Relaxed crystal structures

PtSnO (P42/mmc), relaxed in r2SCAN+rVV10:
{"group": "P4_2/mmc", "cell": {"a": 6.832, "c": 4.093}, "sites": [["Pt", "4j", 0.1935, 0, 0], ["Sn", "4k", 0.229, 0.5, 0.5], ["O", "4m", 0.3144, 0.5, 0]]}

PtSnO (R32), relaxed in r2SCAN+rVV10:
{"group": "R32", "cell": {"a": 5.43, "c": 18.937}, "sites": [["Sn", "3a", 0, 0, 0], ["Pt", "9d", 0.5164, 0, 0], ["Sn", "6c", 0, 0, 0.2131], ["O", "9e", 0.3546, 0, 0.5]]}

PtSnO (R-3m), relaxed in r2SCAN+rVV10:
{"group": "R-3m", "cell": {"a": 5.594, "c": 19.176}, "sites": [["Sn", "3a", 0, 0, 0], ["Pt", "9e", 0.5, 0, 0], ["Sn", "6c", 0, 0, 0.2191], ["O", "9d", 0.5, 0, 0.5]]}

PtSnO (P4/nmm), relaxed in r2SCAN+rVV10:
{"group": "P4/nmm", "origin": 1, "cell": {"a": 3.778, "c": 6.364}, "sites": [["O", "2a", 0, 0, 0], ["Pt", "2b", 0, 0, 0.5], ["Sn", "2c", 0, 0.5, 0.1853]]}

PtSnO (P21/c), relaxed in r2SCAN+rVV10:
{"group": "P2_1/a", "cell": {"a": 5.639, "b": 4.752, "c": 7.465, "beta": 107.12}, "sites": [["Sn", "4e", 0.737, 0.0122, 0.1896], ["O", "4e", 0.5918, 0.7791, -0.0533], ["Pt", "4e", 0.8936, 0.2362, 0.546]]}

PtSnO (P-1), relaxed in r2SCAN+rVV10:
{"group": "P-1", "cell": {"a": 5.648, "b": 4.777, "c": 40.257, "alpha": 89.03, "beta": 89.35, "gamma": 90.09}, "sites": [["Sn", "1a", 0, 0, 0], ["Sn", "1e", 0.5, 0.5, 0], ["Sn", "2i", 0.6803, -0.0101, 0.066], ["Sn", "2i", 0.1802, 0.4918, 0.0661], ["Sn", "2i", 0.3609, -0.0169, 0.1321], ["Sn", "2i", 0.8596, 0.4798, 0.1321], ["Sn", "2i", 0.0369, -0.0372, 0.1985], ["Sn", "2i", 0.5362, 0.4822, 0.1991], ["O", "2i", 0.2082, 0.3015, 0.0205], ["O", "2i", 0.7081, 0.1927, 0.0204], ["O", "2i", 0.4715, 0.6899, 0.0456], ["O", "2i", 0.9715, 0.7974, 0.0456], ["O", "2i", 0.8905, 0.2884, 0.0867], ["O", "2i", 0.3912, 0.1878, 0.0868], ["O", "2i", 0.1488, 0.684, 0.1114], ["O", "2i", 0.6488, 0.7844, 0.1114], ["O", "2i", 0.5776, 0.2708, 0.1543], ["O", "2i", 0.0761, 0.1842, 0.1537], ["O", "2i", 0.8215, 0.6829, 0.1764], ["O", "2i", 0.3237, 0.7675, 0.1763], ["Pt", "2i", 0.2878, 0.2159, 0.2453], ["Pt", "2i", 0.7883, 0.2203, 0.2463], ["Pt", "2i", 0.028, 0.7311, 0.2587], ["Pt", "2i", 0.5434, 0.7228, 0.2608], ["Sn", "2i", 0.2758, 0.4419, 0.3052], ["Sn", "2i", 0.6874, 0.8747, 0.3219], ["Pt", "2i", 0.1433, 0.9442, 0.3224], ["Pt", "2i", -0.0816, 0.4358, 0.3507], ["Pt", "2i", 0.4657, 0.2232, 0.3621], ["Sn", "2i", 0.1624, 0.8082, 0.3873], ["Pt", "2i", 0.6316, 0.6991, 0.3953], ["Sn", "2i", 0.6972, 0.1984, 0.4207], ["Pt", "2i", 0.171, 0.3105, 0.4196], ["Pt", "2i", -0.0181, 0.7975, 0.4511], ["Pt", "2i", 0.4671, 0.7257, 0.4589], ["Sn", "2i", 0.2743, 0.2063, 0.4844], ["Pt", "2i", 0.7983, 0.3059, 0.4829]]}

Pt2Sn (I4/mmm), relaxed in r2SCAN+rVV10:
{"group": "I4/mmm", "cell": {"a": 3.946, "c": 7.339}, "sites": [["Sn", "2a", 0, 0, 0], ["Pt", "4d", 0, 0.5, 0.25]]}

PtSnO (P-1), relaxed in r2SCAN+rVV10:
{"group": "P-1", "cell": {"a": 5.67, "b": 4.584, "c": 42.389, "alpha": 89.46, "beta": 88.85, "gamma": 89.98}, "sites": [["Sn", "1a", 0, 0, 0], ["Sn", "1e", 0.5, 0.5, 0], ["Sn", "2i", 0.6829, -0.0061, 0.0638], ["Sn", "2i", 0.1829, 0.4949, 0.0638], ["Sn", "2i", 0.366, -0.0107, 0.1275], ["Sn", "2i", 0.8657, 0.488, 0.1275], ["Sn", "2i", 0.0454, -0.0211, 0.1917], ["Sn", "2i", 0.5446, 0.4871, 0.1918], ["O", "2i", 0.2145, 0.2934, 0.0204], ["O", "2i", 0.7145, 0.203, 0.0204], ["O", "2i", 0.4679, 0.7015, 0.0434], ["O", "2i", 0.968, 0.7909, 0.0434], ["O", "2i", 0.8988, 0.2854, 0.0843], ["O", "2i", 0.3989, 0.1997, 0.0843], ["O", "2i", 0.1492, 0.6982, 0.107], ["O", "2i", 0.6491, 0.7827, 0.1069], ["O", "2i", 0.5852, 0.275, 0.1487], ["O", "2i", 0.0858, 0.1987, 0.1486], ["O", "2i", 0.8258, 0.7002, 0.17], ["O", "2i", 0.3265, 0.7701, 0.1701], ["Pt", "2i", 0.2899, 0.2305, 0.2368], ["Pt", "2i", 0.7897, 0.226, 0.2362], ["Pt", "2i", 0.0314, 0.726, 0.2502], ["Pt", "2i", 0.5483, 0.7276, 0.2506], ["Pt", "2i", 0.0281, 0.2131, 0.2933], ["Pt", "2i", 0.5333, 0.2028, 0.2934], ["Sn", "2i", 0.2771, 0.7175, 0.3049], ["Pt", "2i", 0.0185, 0.4915, 0.3521], ["Pt", "2i", 0.525, 0.4918, 0.3517], ["Sn", "2i", 0.7749, 0.9883, 0.3418], ["Pt", "2i", 0.0206, 0.948, 0.3958], ["Pt", "2i", 0.5113, 0.9473, 0.3957], ["Sn", "2i", 0.2648, 0.4437, 0.4058], ["Pt", "2i", 0.0087, 0.2486, 0.4595], ["Pt", "2i", 0.5031, 0.2469, 0.4596], ["Sn", "2i", 0.7583, 0.7442, 0.4429], ["Sn", "2i", 0.2516, 0.7488, 0.4851]]}

PtSnO (P-1), relaxed in r2SCAN+rVV10:
{"group": "P-1", "cell": {"a": 5.605, "b": 9.619, "c": 20.018, "alpha": 93.32, "beta": 89.68, "gamma": 90.13}, "sites": [["Sn", "2i", 0.8417, 0.0083, 0.0686], ["Sn", "2i", 0.8397, 0.5062, 0.0645], ["Sn", "2i", 0.3403, 0.255, 0.0686], ["Sn", "2i", 0.3416, 0.7628, 0.0647], ["Sn", "2i", 0.5142, 0.0164, 0.2043], ["Sn", "2i", 0.5127, 0.5373, 0.1964], ["Sn", "2i", 0.0119, 0.2852, 0.2022], ["Sn", "2i", 0.0161, 0.7596, 0.1978], ["O", "2i", 0.6283, 0.3494, 0.0258], ["O", "2i", 0.6293, 0.8575, 0.0228], ["O", "2i", 0.1303, 0.401, 0.025], ["O", "2i", 0.1264, 0.9036, 0.0236], ["O", "2i", 0.0515, 0.1637, 0.1119], ["O", "2i", 0.0625, 0.6561, 0.1068], ["O", "2i", 0.5535, 0.1122, 0.113], ["O", "2i", 0.5609, 0.621, 0.1055], ["O", "2i", 0.3092, 0.3735, 0.1575], ["O", "2i", 0.3001, 0.8682, 0.1566], ["O", "2i", 0.8008, 0.4228, 0.156], ["O", "2i", 0.8093, 0.9133, 0.1587], ["Pt", "2i", 0.2449, 0.1625, 0.3], ["Pt", "2i", 0.7524, 0.1662, 0.3009], ["Pt", "2i", 0.2734, 0.653, 0.2974], ["Pt", "2i", 0.7623, 0.6759, 0.2976], ["Sn", "2i", 0.4932, 0.406, 0.3376], ["Pt", "2i", -0.0082, 0.4134, 0.3245], ["Sn", "2i", -0.0065, 0.9295, 0.3359], ["Pt", "2i", 0.4895, 0.9158, 0.3244], ["Sn", "2i", 0.4999, 0.1236, 0.4285], ["Pt", "2i", 0.0124, 0.1326, 0.4338], ["Sn", "2i", 0.0024, 0.6228, 0.4211], ["Pt", "2i", 0.5131, 0.6286, 0.4256], ["Pt", "2i", 0.2339, 0.3852, 0.4546], ["Pt", "2i", 0.7358, 0.3683, 0.4526], ["Pt", "2i", 0.2385, 0.8669, 0.4468], ["Pt", "2i", 0.7366, 0.8812, 0.4482]]}

PtSnO (P-1), relaxed in r2SCAN+rVV10:
{"group": "P-1", "cell": {"a": 5.679, "b": 4.658, "c": 41.184, "alpha": 89.44, "beta": 92.94, "gamma": 90.03}, "sites": [["Sn", "1a", 0, 0, 0], ["Sn", "1e", 0.5, 0.5, 0], ["Sn", "2i", 0.7139, -0.0056, 0.0651], ["Sn", "2i", 0.214, 0.4944, 0.0654], ["Sn", "2i", 0.4318, -0.0143, 0.1305], ["Sn", "2i", 0.9248, 0.4874, 0.1305], ["Sn", "2i", 0.1332, -0.0072, 0.1939], ["Sn", "2i", 0.638, 0.488, 0.1983], ["O", "2i", 0.2221, 0.2975, 0.0207], ["O", "2i", 0.7216, 0.1984, 0.0204], ["O", "2i", 0.492, 0.6963, 0.0448], ["O", "2i", 0.9918, 0.7951, 0.0447], ["O", "2i", 0.9356, 0.2906, 0.0858], ["O", "2i", 0.4388, 0.1953, 0.0861], ["O", "2i", 0.2033, 0.6933, 0.1099], ["O", "2i", 0.7055, 0.7869, 0.1098], ["O", "2i", 0.6574, 0.2747, 0.153], ["O", "2i", 0.1554, 0.193, 0.1502], ["O", "2i", 0.916, 0.6839, 0.1752], ["O", "2i", 0.4095, 0.7688, 0.1744], ["Pt", "2i", 0.3993, 0.195, 0.2427], ["Pt", "2i", 0.9083, 0.1856, 0.2432], ["Sn", "2i", 0.1619, 0.6593, 0.2659], ["Pt", "2i", 0.6597, 0.6932, 0.2594], ["Pt", "2i", 0.4409, 0.6232, 0.3222], ["Pt", "2i", 0.9278, 0.6231, 0.3222], ["Sn", "2i", 0.6784, 0.1334, 0.306], ["Pt", "2i", 0.179, 0.1288, 0.3057], ["Pt", "2i", 0.449, 0.1088, 0.3651], ["Pt", "2i", 0.9512, 0.1088, 0.3651], ["Sn", "2i", 0.2046, 0.6216, 0.3773], ["Pt", "2i", 0.4789, 0.4023, 0.4247], ["Pt", "2i", 0.9654, 0.4025, 0.4247], ["Sn", "2i", 0.7188, 0.9001, 0.4153], ["Pt", "2i", 0.4862, 0.8472, 0.4708], ["Pt", "2i", 0.9924, 0.847, 0.4708], ["Sn", "2i", 0.2425, 0.3521, 0.4792]]}

PtSnO (P-1), relaxed in r2SCAN+rVV10:
{"group": "P-1", "cell": {"a": 5.677, "b": 4.674, "c": 20.395, "alpha": 92.72, "beta": 97.05, "gamma": 90.03}, "sites": [["Sn", "2i", 0.8781, 0.0113, 0.0667], ["Sn", "2i", 0.3707, 0.5118, 0.0658], ["Sn", "2i", 0.6118, 0.0475, 0.1954], ["Sn", "2i", 0.1195, 0.5482, 0.2038], ["O", "2i", 0.6377, 0.7109, 0.0241], ["O", "2i", 0.1364, 0.7975, 0.0232], ["O", "2i", 0.1162, 0.3106, 0.1117], ["O", "2i", 0.6132, 0.2302, 0.1068], ["O", "2i", 0.3829, 0.7339, 0.1561], ["O", "2i", 0.8775, 0.8152, 0.1553], ["Pt", "2i", 0.9044, 0.2783, 0.2931], ["Pt", "2i", 0.4104, 0.2687, 0.2937], ["Sn", "2i", 0.6784, 0.7471, 0.3412], ["Pt", "2i", 0.1738, 0.7846, 0.329], ["Pt", "2i", 0.9851, 0.7397, 0.4575], ["Pt", "2i", 0.4806, 0.7392, 0.4579], ["Sn", "2i", 0.2155, 0.2434, 0.4215], ["Pt", "2i", 0.7161, 0.2327, 0.4207]]}

PtSnO (P21), relaxed in r2SCAN+rVV10:
{"group": "P2_1", "cell": {"a": 5.685, "b": 4.651, "c": 27.39, "beta": 92.94}, "sites": [["Pt", "2a", 0.0084, 0.0017, 0.0511], ["Pt", "2a", 0.0354, 0.5018, 0.1125], ["Pt", "2a", 0.054, 0.9514, 0.2326], ["Pt", "2a", 0.2161, 0.5, 0.8603], ["Pt", "2a", 0.3029, 0.4421, 0.2075], ["Pt", "2a", 0.436, 0.4413, 0.7668], ["Pt", "2a", 0.4792, 0.0023, 0.8875], ["Pt", "2a", 0.4832, 0.5025, 0.9489], ["Sn", "2a", 0.039, 0.6614, 0.4019], ["Sn", "2a", 0.1704, 0.6503, 0.6935], ["Sn", "2a", 0.1992, 0.9766, 0.8024], ["Sn", "2a", 0.2425, 1.0012, 0.9708], ["Sn", "2a", 0.2501, 0.1597, 0.5006], ["Sn", "2a", 0.2845, 0.9925, 0.1394], ["Sn", "2a", 0.3246, 0.6544, 0.2998], ["Sn", "2a", 0.469, 0.6628, 0.5982], ["O", "2a", 0.027, 0.8638, 0.4689], ["O", "2a", 0.048, 0.4596, 0.3349], ["O", "2a", 0.1928, 0.4534, 0.6276], ["O", "2a", 0.239, 0.9557, 0.5671], ["O", "2a", 0.2594, 0.3653, 0.4335], ["O", "2a", 0.3055, 0.8722, 0.3681], ["O", "2a", 0.4466, 0.8763, 0.6641], ["O", "2a", 0.4764, 0.4557, 0.5314]]}
